Relaxed structures from a DFT study of gaseous LaFCl2; name: dichlorofluorolanthanum

They can include metastable forms and fragments. An ion may have rearranged or come apart. Learned potentials proposed many of the starting structures.

The neutral form of LaFCl2 (2 Cl, 1 F and 1 La atoms, singlet), relaxed in ωB97X-D3(BJ):
4
pbc="F F F"
La -0.012 0.238 0.038
F 0.46 1.198 -1.803
Cl 1.965 -0.695 1.461
Cl -2.414 -0.74 0.304

The cation of LaFCl2 (2 Cl, 1 F and 1 La atoms, charge +1, doublet), relaxed in ωB97X-D3(BJ):
4
pbc="F F F"
La -0.071 1.039 0.147
F 0.503 1.325 -1.809
Cl 1.038 -1.15 1.196
Cl -1.47 -1.214 0.465

The anion of LaFCl2 (2 Cl, 1 F and 1 La atoms, charge -1, doublet), relaxed in ωB97X-D3(BJ):
4
pbc="F F F"
La -0.052 0.494 0.179
F 0.481 1.064 -1.854
Cl 1.97 -0.756 1.424
Cl -2.399 -0.802 0.251

The neutral form of LaFCl (1 Cl, 1 F and 1 La atoms, doublet), relaxed in ωB97X-D3(BJ):
3
pbc="F F F"
La 0.234 0.74 0.359
F -1.734 0.13 0.843
Cl 1.5 -0.87 -1.202

The cation of LaFCl (1 Cl, 1 F and 1 La atoms, charge +1, singlet), relaxed in ωB97X-D3(BJ):
3
pbc="F F F"
La 0.277 0.766 0.31
F -1.617 0.178 0.851
Cl 1.339 -0.943 -1.161

The anion of LaFCl (1 Cl, 1 F and 1 La atoms, charge -1, singlet), relaxed in ωB97X-D3(BJ):
3
pbc="F F F"
La 0.221 0.765 0.358
F -1.781 0.123 0.86
Cl 1.56 -0.888 -1.218
